Relaxed point defects in PbTi2O6 (C2/m)

Each is one defect in a periodic cell, named by the atoms that it adds and removes. Nearby atoms may have rearranged, and its site needn't be the most stable one. Unless it was free, the lattice is the bulk crystal's, which may come from another functional.

O in place of one Ti atom (O49Pb8Ti15, charge +2, atomic moments summing to 1.7 μB), loosely relaxed in r2SCAN:
72
Lattice="-9.8263 0 -0.0063 2.9283 -7.3154 -6.038 -2.9283 -7.3154 6.038" pbc="T T T"
O -0.775 -7.319 -5.493
O 1.894 -7.325 -4.288
O -2.997 -9.048 -4.174
O -3 -5.593 -4.175
Ti 0.157 -7.32 -3.857
Ti -4.798 -9.208 -3.713
Ti -4.803 -5.434 -3.709
O -5.1 -7.32 -3.593
O -0.303 -9.117 -3.526
O -0.304 -5.521 -3.531
O -1.615 -10.961 -2.568
O -1.616 -3.677 -2.571
Ti -6.993 -11.019 -2.357
O -1.461 -7.319 -2.382
Ti -6.991 -3.623 -2.354
Ti -1.987 -9.126 -2.333
Ti -1.986 -5.514 -2.333
O -6.261 -9.166 -2.208
O -6.257 -5.475 -2.196
O -8.793 -10.977 -1.873
O -3.798 -5.457 -1.853
O -8.793 -3.661 -1.876
O -3.801 -9.172 -1.848
O -8.746 -7.307 -1.817
O -7.355 -7.312 -1.634
O -1.169 -12.791 -0.705
O -1.167 -1.85 -0.709
O -6.094 -11.064 -0.629
O -1.237 -9.187 -0.58
O -1.232 -5.455 -0.582
O -6.089 -3.569 -0.628
O -7.01 -7.318 -0.408
Pb -4.918 -12.853 -0.053
Pb -4.914 -1.783 -0.051
Pb -0.015 -11.006 0.001
Pb -4.817 -9.329 -0.005
Pb -4.814 -5.306 -0.006
Pb -0.019 -3.636 -0.003
Pb -0.122 -7.321 0.065
O -3.977 -7.316 0.545
O -3.67 -11.109 0.588
O -8.713 -9.172 0.627
O -8.711 -5.463 0.625
O -3.666 -3.525 0.587
O -8.641 -12.795 0.658
O -8.641 -1.848 0.658
O -5.99 -9.16 1.754
O -5.99 -5.481 1.753
O -1.007 -11.1 1.896
O -1.14 -7.317 1.883
O -1.007 -3.54 1.896
Ti -2.848 -11.017 2.318
O -3.335 -9.167 2.338
Ti -7.778 -9.126 2.282
Ti -2.989 -7.318 2.269
Ti -7.778 -5.514 2.278
O -3.338 -5.468 2.335
Ti -2.849 -3.621 2.321
O -8.198 -10.967 2.514
O -8.257 -7.32 2.458
O -8.192 -3.674 2.521
O -9.527 -9.144 3.511
O -4.575 -7.319 3.472
O -9.524 -5.497 3.511
Ti -4.985 -9.166 3.673
Ti -9.957 -7.32 3.685
Ti -4.984 -5.471 3.675
O -6.799 -9.12 4.104
O -11.783 -7.314 4.135
O -6.798 -5.519 4.107
O -9.057 -7.32 5.373
Pb -12.726 -7.318 6.019

O in place of one Ti atom (O49Pb8Ti15, charge -2), loosely relaxed in r2SCAN:
72
Lattice="-9.8263 0 -0.0063 2.9283 -7.3154 -6.038 -2.9283 -7.3154 6.038" pbc="T T T"
Pb -6.673 -7.297 -5.958
O -0.939 -7.307 -5.488
O 1.713 -7.282 -4.527
O -3.059 -9.15 -4.19
O -3.015 -5.456 -4.15
O -5.217 -7.294 -3.961
Ti 0.065 -7.332 -3.911
O -0.442 -9.171 -3.703
Ti -4.856 -9.055 -3.682
Ti -4.911 -5.498 -3.591
O -0.325 -5.503 -3.589
O -1.679 -10.954 -2.557
O -6.733 -9.02 -2.561
O -1.511 -7.336 -2.463
O -1.612 -3.692 -2.475
Ti -2.046 -9.145 -2.365
O -6.4 -5.462 -2.408
Ti -2.019 -5.516 -2.381
Ti -6.938 -3.731 -2.367
Ti -7.047 -10.978 -2.32
O -7.35 -7.755 -2.151
O -8.724 -7.794 -2.045
O -8.838 -10.893 -1.896
O -3.891 -9.036 -1.9
O -3.826 -5.578 -1.879
O -8.774 -3.72 -1.886
O -1.173 -12.734 -0.654
O -1.099 -5.511 -0.663
O -6.16 -10.883 -0.64
O -1.194 -9.194 -0.646
O -6.138 -3.642 -0.599
O -1.142 -1.861 -0.636
O -6.034 -7.334 -0.255
Pb -5.032 -12.743 -0.004
Pb -9.818 -10.948 0.005
Pb -9.8 -7.334 -0.009
Pb -4.997 -5.526 -0.032
Pb -9.801 -3.668 -0.011
Pb -5.012 -1.839 -0.033
Pb -4.879 -9.085 0.054
O -8.616 -12.668 0.598
O -3.762 -10.906 0.65
O -3.543 -7.316 0.632
O -3.762 -3.772 0.574
O -8.593 -1.941 0.583
O -8.621 -9.111 0.657
O -8.594 -5.465 0.653
O -1.09 -3.694 1.832
O -1.046 -10.954 1.87
O -5.952 -9.234 1.936
O -1.021 -7.317 1.894
O -6.009 -5.375 1.919
Ti -2.914 -3.681 2.249
Ti -2.863 -7.307 2.327
Ti -2.858 -10.965 2.352
Ti -7.744 -9.117 2.367
Ti -7.784 -5.413 2.373
O -8.196 -10.943 2.457
O -3.259 -9.144 2.576
O -8.162 -7.268 2.555
O -3.273 -5.492 2.589
O -8.3 -3.566 2.584
O -4.629 -7.312 3.501
O -9.43 -9.143 3.587
O -9.534 -5.457 3.577
Ti -9.883 -7.335 3.694
Ti -4.948 -9.147 3.777
Ti -4.984 -5.478 3.774
O -6.787 -9.162 4.232
O -11.702 -7.328 4.206
O -6.832 -5.418 4.243
O -9.133 -7.278 5.432

O in place of one Ti atom (O49Pb8Ti15, charge -4), loosely relaxed in r2SCAN:
72
Lattice="-9.8263 0 -0.0063 2.9283 -7.3154 -6.038 -2.9283 -7.3154 6.038" pbc="T T T"
Pb -6.671 -7.272 -5.952
O -0.922 -7.291 -5.435
O 1.727 -7.233 -4.528
O -3.05 -9.137 -4.194
O -3.008 -5.458 -4.141
O -5.191 -7.292 -3.909
Ti 0.1 -7.323 -3.844
O -0.478 -9.171 -3.72
Ti -4.832 -9.055 -3.687
Ti -4.889 -5.502 -3.569
O -0.281 -5.501 -3.496
O -1.7 -10.975 -2.623
O -6.638 -9.063 -2.614
O -1.655 -3.645 -2.594
O -1.484 -7.326 -2.383
O -6.442 -5.474 -2.419
Ti -7.036 -10.986 -2.317
Ti -2.021 -9.156 -2.313
Ti -1.992 -5.486 -2.301
Ti -6.933 -3.743 -2.339
O -8.681 -8.028 -2.2
O -7.314 -7.847 -2.196
O -8.833 -10.941 -1.906
O -3.865 -9.02 -1.886
O -3.822 -5.608 -1.871
O -8.778 -3.667 -1.883
O -1.158 -12.744 -0.675
O -1.164 -1.818 -0.652
O -6.155 -10.883 -0.634
O -1.262 -9.356 -0.642
O -1.246 -5.242 -0.633
O -6.124 -3.624 -0.593
O -6.03 -7.322 -0.355
Pb -9.722 -7.292 -0.053
Pb -5.023 -12.759 0.008
Pb -9.824 -10.992 0.001
Pb -4.869 -9.082 0.044
Pb -4.97 -5.525 -0.018
Pb -0.004 -3.574 -0.012
Pb -4.965 -1.823 -0.014
O -8.59 -12.668 0.63
O -8.545 -9.342 0.65
O -3.557 -7.328 0.635
O -3.745 -3.757 0.566
O -8.584 -1.903 0.587
O -3.742 -10.934 0.65
O -8.529 -5.187 0.667
O -1.029 -10.988 1.883
O -5.952 -9.161 1.91
O -5.999 -5.421 1.92
O -1.08 -3.627 1.852
O -1.066 -7.313 1.975
Ti -7.769 -9.141 2.303
Ti -2.854 -7.301 2.345
Ti -7.8 -5.387 2.333
Ti -2.906 -3.667 2.256
Ti -2.841 -10.954 2.351
O -8.205 -7.266 2.434
O -8.127 -10.964 2.604
O -3.237 -9.138 2.57
O -3.266 -5.483 2.56
O -8.237 -3.549 2.674
O -9.444 -9.137 3.544
O -4.617 -7.302 3.501
O -9.518 -5.457 3.55
Ti -4.967 -9.143 3.74
Ti -9.888 -7.345 3.651
Ti -4.998 -5.478 3.747
O -6.782 -9.115 4.221
O -11.701 -7.31 4.242
O -6.824 -5.443 4.25
O -9.102 -7.275 5.401

O in place of one Ti atom (O49Pb8Ti15, charge -6), loosely relaxed in r2SCAN:
72
Lattice="-9.8263 0 -0.0063 2.9283 -7.3154 -6.038 -2.9283 -7.3154 6.038" pbc="T T T"
O -0.823 -7.377 -5.405
O 1.829 -7.324 -4.278
O -2.954 -9.321 -4.188
O -3.053 -5.26 -4.24
Ti -4.736 -9.096 -3.744
Ti -4.938 -5.524 -3.679
O -0.456 -5.474 -3.676
O -4.809 -7.333 -3.567
Ti 0.205 -7.287 -3.579
O -0.305 -9.11 -3.409
O -6.488 -9.094 -2.633
O -1.863 -7.284 -2.639
O -1.593 -3.621 -2.453
O -1.538 -10.982 -2.394
Ti -2.078 -5.47 -2.398
O -6.393 -5.445 -2.411
Ti -6.916 -3.71 -2.371
Ti -6.921 -10.989 -2.29
Ti -2.023 -9.107 -2.293
O -8.701 -10.952 -2.001
O -3.821 -5.25 -2.011
O -3.827 -9.335 -1.898
O 0.761 -7.029 -1.879
O -8.794 -3.716 -1.796
O -6.991 -8.202 -1.61
O -5.938 -7.752 -0.802
O -1.279 -13.024 -0.67
O -6.164 -3.382 -0.673
O -1.206 -1.776 -0.679
O -6.107 -10.96 -0.618
O -1.335 -8.906 -0.603
O -1.301 -5.439 -0.629
Pb -5.044 -5.44 -0.113
Pb -0.015 -10.983 -0.005
Pb -0.072 -7.201 -0.023
Pb -0.019 -3.644 0.002
Pb -4.872 -1.775 -0.009
Pb -9.823 -0.047 0.003
Pb -4.867 -12.877 0.086
Pb -4.723 -9.321 0.063
O -8.609 -13.008 0.632
O -3.585 -11.006 0.616
O -8.579 -8.828 0.6
O -3.644 -7.47 0.579
O -3.644 -3.485 0.623
O -8.609 -1.808 0.62
O -8.634 -5.491 0.661
O -5.961 -9.212 1.842
O -1.038 -3.628 1.813
O -1.062 -7.207 1.858
O -1.107 -11.055 2.019
O -6.051 -5.363 2.009
Ti -7.807 -9.095 2.23
O -8.282 -10.918 2.311
Ti -2.9 -7.298 2.254
Ti -2.877 -3.612 2.307
Ti -2.855 -10.989 2.442
O -3.313 -5.467 2.439
Ti -7.818 -5.446 2.383
O -3.253 -9.153 2.516
O -8.276 -3.622 2.49
O -8.128 -7.271 2.651
O -9.542 -9.114 3.361
O -4.649 -7.315 3.353
O -9.526 -5.489 3.559
Ti -5.015 -9.127 3.672
Ti -9.919 -7.349 3.71
Ti -4.998 -5.481 3.725
O -6.809 -9.152 4.134
O -11.745 -7.352 4.139
O -6.833 -5.419 4.275
O -9.101 -7.353 5.409

O in place of one Ti atom (O49Pb8Ti15, charge +3, atomic moments summing to 0.8 μB), loosely relaxed in r2SCAN:
72
Lattice="-9.8263 0 -0.0063 2.9283 -7.3154 -6.038 -2.9283 -7.3154 6.038" pbc="T T T"
O -0.763 -7.323 -5.511
O 1.895 -7.318 -4.265
O -2.985 -9.118 -4.209
O -2.975 -5.521 -4.211
Ti 0.122 -7.318 -3.901
Ti -4.797 -9.233 -3.773
Ti -4.789 -5.4 -3.793
O -4.933 -7.313 -3.661
O -0.264 -9.104 -3.46
O -0.276 -5.531 -3.466
O -1.607 -10.957 -2.563
O -1.61 -3.686 -2.551
O -1.549 -7.319 -2.462
O -6.355 -5.536 -2.45
Ti -6.974 -11.028 -2.363
O -6.326 -9.131 -2.384
Ti -6.966 -3.616 -2.358
Ti -2.034 -9.121 -2.342
Ti -2.044 -5.519 -2.346
O -8.778 -10.999 -1.861
O -3.848 -9.209 -1.867
O -3.866 -5.434 -1.872
O -8.771 -3.647 -1.864
O -8.759 -7.266 -1.773
O -7.449 -7.305 -1.519
O -1.184 -12.761 -0.699
O -6.031 -10.923 -0.675
O -6.02 -3.729 -0.687
O -1.18 -1.879 -0.697
O -1.289 -9.162 -0.582
O -1.298 -5.482 -0.576
O -7.161 -7.311 -0.298
Pb -4.925 -12.843 -0.093
Pb -4.93 -1.798 -0.087
Pb -0.027 -10.984 -0.001
Pb -0.028 -3.658 -0.005
Pb -4.672 -9.335 0.088
Pb -0.223 -7.319 0.117
Pb -4.644 -5.305 0.1
O -8.65 -12.787 0.624
O -3.634 -11.167 0.612
O -8.746 -9.125 0.602
O -3.898 -7.329 0.553
O -8.744 -5.502 0.601
O -3.626 -3.46 0.608
O -8.662 -1.852 0.638
O -5.978 -9.125 1.76
O -5.98 -5.526 1.75
O -0.998 -11.067 1.906
O -0.996 -3.575 1.911
O -1.14 -7.316 1.964
O -3.355 -9.174 2.302
Ti -7.757 -9.112 2.279
Ti -7.752 -5.521 2.273
O -3.36 -5.466 2.279
Ti -2.827 -11.043 2.37
O -8.197 -10.923 2.448
Ti -2.973 -7.323 2.367
Ti -2.826 -3.59 2.375
O -8.285 -7.316 2.466
O -8.19 -3.711 2.461
O -4.553 -7.321 3.533
O -9.488 -9.141 3.585
O -9.483 -5.5 3.594
Ti -4.986 -9.178 3.678
Ti -9.945 -7.318 3.715
Ti -4.983 -5.462 3.679
O -6.801 -9.127 4.096
O -6.797 -5.509 4.093
O -11.787 -7.318 4.172
O -9.052 -7.323 5.418
Pb -2.94 -7.32 6.03

O in place of one Ti atom (O49Pb8Ti15, charge +1, atomic moments summing to 0.9 μB), loosely relaxed in r2SCAN:
72
Lattice="-9.8263 0 -0.0063 2.9283 -7.3154 -6.038 -2.9283 -7.3154 6.038" pbc="T T T"
O -0.818 -7.322 -5.479
O 1.843 -7.32 -4.34
O -2.989 -5.574 -4.15
O -2.986 -9.066 -4.144
Ti 0.145 -7.318 -3.856
Ti -4.814 -9.088 -3.67
O -5.218 -7.323 -3.652
Ti -4.817 -5.561 -3.67
O -0.302 -9.118 -3.528
O -0.309 -5.517 -3.54
O -1.614 -10.965 -2.564
O -1.612 -3.672 -2.564
Ti -6.985 -11.021 -2.388
Ti -6.981 -3.624 -2.381
Ti -1.984 -9.133 -2.348
O -1.429 -7.318 -2.317
Ti -1.982 -5.502 -2.348
O -6.246 -9.185 -2.138
O -6.239 -5.459 -2.124
O -8.783 -10.985 -1.887
O -8.782 -3.66 -1.889
O -3.788 -9.134 -1.839
O -8.717 -7.29 -1.811
O -3.786 -5.498 -1.844
O -7.332 -7.304 -1.622
O -1.161 -12.796 -0.713
O -1.16 -1.843 -0.716
O -6.093 -11.075 -0.645
O -1.212 -9.223 -0.586
O -1.21 -5.414 -0.587
O -6.096 -3.551 -0.635
O -7.001 -7.323 -0.378
Pb -4.945 -12.849 -0.038
Pb -9.808 -11.017 -0.001
Pb -4.837 -9.323 -0.011
Pb -0.141 -7.322 0.026
Pb -4.839 -5.31 -0.015
Pb -9.807 -3.622 -0.002
Pb -4.943 -1.786 -0.037
Pb -9.749 -0.007 -0.013
O -3.979 -7.314 0.549
O -8.622 -12.799 0.632
O -3.681 -11.097 0.591
O -8.707 -9.179 0.624
O -8.71 -5.467 0.624
O -3.677 -3.538 0.592
O -8.621 -1.842 0.632
O -5.99 -9.18 1.762
O -5.989 -5.463 1.761
O -1.013 -11.113 1.888
O -1.133 -7.318 1.855
O -1.014 -3.529 1.888
Ti -2.851 -11.011 2.318
Ti -7.792 -9.165 2.28
O -3.322 -9.163 2.339
Ti -2.977 -7.318 2.276
Ti -7.789 -5.478 2.277
O -3.324 -5.472 2.343
Ti -2.854 -3.626 2.32
O -8.223 -11.002 2.499
O -8.242 -7.322 2.464
O -8.219 -3.643 2.492
O -9.519 -9.149 3.498
O -4.59 -7.319 3.458
O -9.514 -5.494 3.502
Ti -4.99 -9.162 3.683
Ti -9.937 -7.321 3.654
Ti -4.989 -5.475 3.686
O -6.801 -9.136 4.12
O -11.77 -7.315 4.11
O -6.801 -5.504 4.123
O -9.084 -7.32 5.368

O in place of one Ti atom (O49Pb8Ti15, charge -1, atomic moments summing to 0.9 μB), loosely relaxed in r2SCAN:
72
Lattice="-9.8263 0 -0.0063 2.9283 -7.3154 -6.038 -2.9283 -7.3154 6.038" pbc="T T T"
Pb -6.707 -7.291 -5.966
O -0.901 -7.312 -5.506
O 1.753 -7.294 -4.466
O -3.033 -9.151 -4.199
O -3.009 -5.451 -4.15
O -5.187 -7.29 -3.973
Ti 0.071 -7.34 -3.916
O -0.423 -9.164 -3.678
Ti -4.821 -9.05 -3.723
Ti -4.91 -5.493 -3.611
O -0.322 -5.511 -3.601
O -1.675 -10.945 -2.542
O -6.722 -8.977 -2.528
O -1.505 -7.336 -2.487
O -1.596 -3.708 -2.452
Ti -2.046 -9.135 -2.367
O -6.37 -5.454 -2.386
Ti -2.024 -5.528 -2.4
Ti -6.936 -3.721 -2.387
Ti -7.048 -11.018 -2.33
O -7.279 -7.751 -2.12
O -8.633 -7.796 -1.995
O -8.834 -10.901 -1.892
O -3.898 -9.023 -1.903
O -3.828 -5.586 -1.877
O -8.766 -3.727 -1.887
O -6.153 -10.882 -0.658
O -1.091 -5.558 -0.66
O -1.195 -12.728 -0.642
O -1.181 -9.145 -0.645
O -6.133 -3.626 -0.606
O -1.16 -1.873 -0.624
O -6.145 -7.371 -0.242
Pb -5.052 -5.524 -0.077
Pb -5.01 -12.746 -0.004
Pb -0.001 -10.938 0.003
Pb -4.897 -9.113 0.038
Pb -9.81 -7.312 0.047
Pb -9.806 -3.67 -0.019
Pb -4.981 -1.847 -0.041
O -8.638 -12.669 0.598
O -3.756 -10.92 0.646
O -3.642 -7.304 0.639
O -3.757 -3.769 0.574
O -8.612 -1.937 0.592
O -8.648 -9.057 0.652
O -8.614 -5.477 0.657
O -1.082 -3.678 1.837
O -1.046 -10.95 1.871
O -5.946 -9.232 1.924
O -1.058 -7.319 1.912
O -5.998 -5.387 1.89
Ti -2.916 -3.678 2.245
Ti -2.896 -7.308 2.331
Ti -2.857 -10.978 2.36
O -8.205 -10.932 2.417
Ti -7.738 -9.108 2.367
Ti -7.774 -5.413 2.371
O -3.272 -9.152 2.565
O -8.173 -7.263 2.561
O -3.281 -5.489 2.585
O -8.302 -3.558 2.592
O -4.616 -7.316 3.529
O -9.431 -9.146 3.586
O -9.546 -5.47 3.569
Ti -9.892 -7.349 3.708
Ti -4.943 -9.157 3.773
Ti -4.98 -5.475 3.773
O -6.791 -9.161 4.207
O -11.713 -7.337 4.218
O -6.838 -5.416 4.22
O -9.101 -7.278 5.428

O in place of one Ti atom (O49Pb8Ti15, charge -3, atomic moments summing to 0.9 μB), loosely relaxed in r2SCAN:
72
Lattice="-9.8263 0 -0.0063 2.9283 -7.3154 -6.038 -2.9283 -7.3154 6.038" pbc="T T T"
Pb -6.685 -7.275 -5.957
O -0.928 -7.286 -5.475
O 1.708 -7.263 -4.53
O -3.006 -9.134 -4.203
O -3.006 -5.471 -4.133
O -5.179 -7.305 -3.9
Ti 0.05 -7.317 -3.907
Ti -4.783 -9.06 -3.705
O -0.426 -9.147 -3.661
Ti -4.886 -5.509 -3.565
O -0.292 -5.503 -3.52
O -1.696 -10.968 -2.626
O -1.651 -3.651 -2.593
O -6.584 -9.038 -2.506
O -1.442 -7.32 -2.364
O -6.425 -5.482 -2.389
Ti -6.944 -3.751 -2.363
Ti -7.044 -11.021 -2.326
Ti -1.998 -9.148 -2.292
O -7.248 -7.799 -2.284
Ti -1.986 -5.485 -2.295
O -8.543 -7.945 -2.149
O -8.829 -10.934 -1.897
O -3.85 -9.009 -1.884
O -3.823 -5.614 -1.851
O -8.781 -3.669 -1.889
O -1.169 -12.743 -0.674
O -1.165 -1.83 -0.658
O -6.158 -10.9 -0.635
O -1.26 -9.35 -0.62
O -1.25 -5.254 -0.614
O -6.132 -3.633 -0.592
O -6.109 -7.349 -0.264
Pb -4.993 -1.833 -0.056
Pb -5.04 -12.746 0.004
Pb -9.821 -11.004 0.004
Pb -4.888 -9.086 0.03
Pb -9.737 -7.272 -0.016
Pb -5.023 -5.532 -0.047
Pb -0.004 -3.575 -0.012
O -8.605 -12.689 0.642
O -3.75 -10.918 0.641
O -8.56 -9.338 0.643
O -3.581 -7.306 0.622
O -3.756 -3.75 0.575
O -8.592 -1.9 0.606
O -8.551 -5.198 0.668
O -1.03 -10.995 1.887
O -5.947 -9.185 1.905
O -5.992 -5.41 1.898
O -1.069 -3.596 1.873
O -1.074 -7.322 1.954
Ti -7.767 -9.15 2.287
Ti -2.875 -7.299 2.332
Ti -7.792 -5.391 2.325
Ti -2.907 -3.664 2.255
Ti -2.846 -10.959 2.355
O -8.222 -7.269 2.414
O -8.133 -10.973 2.591
O -3.249 -9.137 2.553
O -3.262 -5.476 2.563
O -8.24 -3.54 2.685
O -4.619 -7.3 3.499
O -9.526 -5.472 3.543
O -9.436 -9.151 3.555
Ti -9.893 -7.36 3.642
Ti -4.968 -9.14 3.737
Ti -5 -5.472 3.747
O -6.791 -9.115 4.215
O -11.706 -7.318 4.231
O -6.836 -5.441 4.236
O -9.103 -7.28 5.395

O in place of one Pb atom (O49Pb7Ti16, charge +2), loosely relaxed in r2SCAN:
72
Lattice="-9.8263 0 -0.0063 2.9283 -7.3154 -6.038 -2.9283 -7.3154 6.038" pbc="T T T"
O -0.822 -7.323 -5.51
O -3.015 -9.083 -4.204
O 1.862 -7.298 -4.173
O -3.062 -5.482 -4.244
O -5.302 -7.275 -3.798
Ti 0.106 -7.313 -3.815
O -0.345 -9.15 -3.582
O -0.385 -5.478 -3.625
Ti -4.751 -8.97 -3.54
Ti -4.793 -5.493 -3.549
O -1.662 -10.939 -2.567
O -1.657 -7.311 -2.6
O -1.659 -3.687 -2.557
O -6.534 -9.14 -2.548
Ti -7.141 -7.318 -2.506
O -6.539 -5.505 -2.504
Ti -2.012 -9.119 -2.4
Ti -2.02 -5.51 -2.443
Ti -7.075 -3.683 -2.357
Ti -7.067 -10.951 -2.339
O -3.871 -9.1 -1.871
O -8.857 -7.304 -1.862
O -3.891 -5.499 -1.916
O -8.805 -10.89 -1.775
O -8.818 -3.74 -1.823
O -6.096 -10.972 -0.679
O -6.088 -7.329 -0.714
O -6.074 -3.674 -0.696
O -1.292 -9.015 -0.619
O -1.298 -5.599 -0.644
O -1.177 -12.515 -0.534
O -1.255 -2.091 -0.507
O -9.082 -13.901 -0.298
Pb -5.032 -5.513 -0.06
Pb -4.912 -12.794 -0.043
Pb -0.13 -10.724 0.025
Pb -5.034 -9.128 -0.038
Pb -0.061 -7.297 0.045
Pb -0.191 -3.849 -0.032
Pb -4.918 -1.859 -0.026
O -8.255 -12.966 0.085
O -3.752 -10.849 0.62
O -3.745 -7.3 0.624
O -3.747 -3.789 0.636
O -8.704 -9.04 0.667
O -8.691 -5.575 0.678
O -8.34 -2.852 1.068
O -1.099 -10.927 1.892
O -5.967 -9.153 1.869
O -5.926 -5.537 1.867
O -1.075 -3.758 1.926
O -1.126 -7.314 2.045
O -8.29 -11.057 2.2
Ti -2.94 -10.938 2.302
Ti -3.005 -7.313 2.266
Ti -7.695 -5.566 2.302
Ti -2.916 -3.682 2.297
O -8.164 -3.602 2.294
Ti -7.711 -9.25 2.369
O -8.113 -7.366 2.576
O -3.234 -9.113 2.709
O -3.214 -5.508 2.727
O -9.482 -9.185 3.539
O -9.392 -5.445 3.505
Ti -9.724 -7.307 3.623
O -4.581 -7.302 3.639
Ti -4.894 -9.149 3.911
Ti -4.901 -5.463 3.875
O -6.809 -9.281 4.17
O -6.796 -5.371 4.154
O -11.68 -7.167 4.629
O -9.064 -7.333 5.386

O in place of one Pb atom (O49Pb7Ti16, charge +4), loosely relaxed in r2SCAN:
72
Lattice="-9.8263 0 -0.0063 2.9283 -7.3154 -6.038 -2.9283 -7.3154 6.038" pbc="T T T"
O -0.788 -7.259 -5.46
O 1.87 -7.339 -4.516
O -3.008 -9.081 -4.273
O -2.974 -5.385 -4.172
O -5.319 -7.3 -3.86
Ti -0.133 -7.302 -3.735
O -0.336 -9.141 -3.561
Ti -4.745 -9.013 -3.624
Ti -4.744 -5.61 -3.562
O -0.355 -5.42 -3.462
O -6.584 -9.108 -2.735
O -1.685 -10.969 -2.636
O -1.71 -7.288 -2.642
O -6.553 -5.517 -2.632
Ti -2.032 -9.185 -2.454
Ti -7.049 -10.936 -2.353
Ti -2.041 -5.437 -2.402
Ti -6.959 -7.322 -2.251
Ti -7.008 -3.693 -2.29
O -1.537 -3.579 -2.086
O -3.887 -9.119 -1.951
O -8.776 -7.307 -2.008
O -8.814 -10.95 -1.899
O -3.886 -5.522 -1.878
O -8.783 -3.593 -1.789
O -6.03 -10.842 -0.764
O -1.293 -9.082 -0.704
O -6.1 -7.367 -0.664
O -6.028 -3.767 -0.695
O -1.295 -12.561 -0.581
O -1.302 -5.743 -0.63
Pb -4.927 -12.733 -0.077
Pb -0.206 -10.848 -0.088
Pb -0.14 -4.033 -0.094
Pb -4.951 -1.832 -0.105
Pb -4.792 -9.125 0.018
Pb -0.024 -7.404 -0.043
O -1.382 -1.579 0.028
Pb -4.82 -5.53 0.081
O -0.58 -0.712 0.518
O -8.699 -9.116 0.595
O -8.64 -5.651 0.579
O -3.697 -3.656 0.581
O -3.742 -10.964 0.679
O -3.729 -7.336 0.663
O -8.34 -11.775 1.024
O -8.363 -2.863 0.973
O -5.987 -9.182 1.83
O -1.08 -3.672 1.758
O -1.055 -10.893 1.911
O -1.014 -7.358 1.87
O -5.947 -5.566 1.857
O -8.198 -3.601 2.208
O -8.207 -11.035 2.264
Ti -7.852 -9.067 2.281
Ti -7.725 -5.562 2.267
Ti -2.914 -3.704 2.281
Ti -2.813 -10.928 2.365
O -3.358 -9.14 2.476
O -8.126 -7.317 2.537
Ti -2.751 -7.334 2.533
O -3.317 -5.538 2.54
O -9.409 -9.189 3.531
Ti -5.091 -9.126 3.479
O -9.463 -5.421 3.46
Ti -9.946 -7.282 3.714
O -4.618 -7.394 3.753
Ti -4.953 -5.516 3.825
O -6.839 -9.285 4.115
O -6.833 -5.354 4.104
O -11.675 -7.343 4.181
O -8.995 -7.269 5.396

O in place of one Pb atom (O49Pb7Ti16, charge -2), loosely relaxed in r2SCAN:
72
Lattice="-9.8263 0 -0.0063 2.9283 -7.3154 -6.038 -2.9283 -7.3154 6.038" pbc="T T T"
O -0.826 -7.283 -5.436
O 1.759 -7.655 -4.494
O -3.044 -9.125 -4.216
O -3.02 -5.395 -4.182
Ti -4.915 -9.191 -3.892
Ti -4.921 -5.477 -3.881
Ti -0.007 -7.31 -3.774
O -0.386 -9.137 -3.578
O -5.258 -7.326 -3.628
O -0.34 -5.457 -3.534
O -6.586 -9.162 -2.679
O -6.644 -5.508 -2.737
O -1.7 -10.942 -2.64
O -1.676 -7.293 -2.593
Ti -2.098 -9.147 -2.37
Ti -6.858 -7.341 -2.374
Ti -2.094 -5.475 -2.355
Ti -6.962 -10.976 -2.348
Ti -6.934 -3.688 -2.31
O -1.576 -3.608 -2.287
O -8.718 -7.325 -2.006
O -8.799 -10.871 -1.904
O -3.866 -9.133 -1.853
O -8.761 -3.726 -1.879
O -3.864 -5.512 -1.841
O -1.163 -9.104 -0.697
O -6.099 -7.333 -0.699
O -1.177 -5.582 -0.654
O -1.343 -12.468 -0.574
O -6.105 -10.866 -0.639
O -6.079 -3.771 -0.643
O -1.38 -1.814 -0.318
Pb -9.781 -7.323 -0.061
Pb -4.974 -12.768 -0.032
Pb 0.001 -10.923 -0.015
Pb -4.841 -9.134 0.035
Pb -0.027 -3.736 -0.021
Pb -4.945 -1.837 -0.006
Pb -4.82 -5.511 0.061
O -0.81 -0.595 0.18
O -8.468 -12.479 0.533
O -8.45 -2.204 0.528
O -8.621 -9.119 0.637
O -8.626 -5.537 0.632
O -3.691 -3.651 0.599
O -3.759 -10.953 0.685
O -3.748 -7.329 0.682
O -1.017 -7.331 1.829
O -5.966 -5.53 1.843
O -1.044 -10.838 1.865
O -5.952 -9.149 1.912
O -1.049 -3.788 1.867
Ti -7.743 -5.505 2.335
Ti -2.866 -3.646 2.342
Ti -2.82 -10.956 2.367
Ti -7.811 -9.141 2.372
O -3.306 -9.134 2.534
O -8.192 -7.323 2.542
Ti -2.774 -7.298 2.5
O -3.29 -5.484 2.538
O -8.149 -10.948 2.625
O -8.147 -3.716 2.619
O -9.475 -9.156 3.594
O -4.573 -7.314 3.634
O -9.487 -5.492 3.621
Ti -5.021 -9.083 3.651
Ti -9.956 -7.317 3.738
Ti -4.942 -5.452 3.856
O -11.701 -7.325 4.123
O -6.799 -9.109 4.21
O -6.797 -5.514 4.205
O -9.031 -7.324 5.448
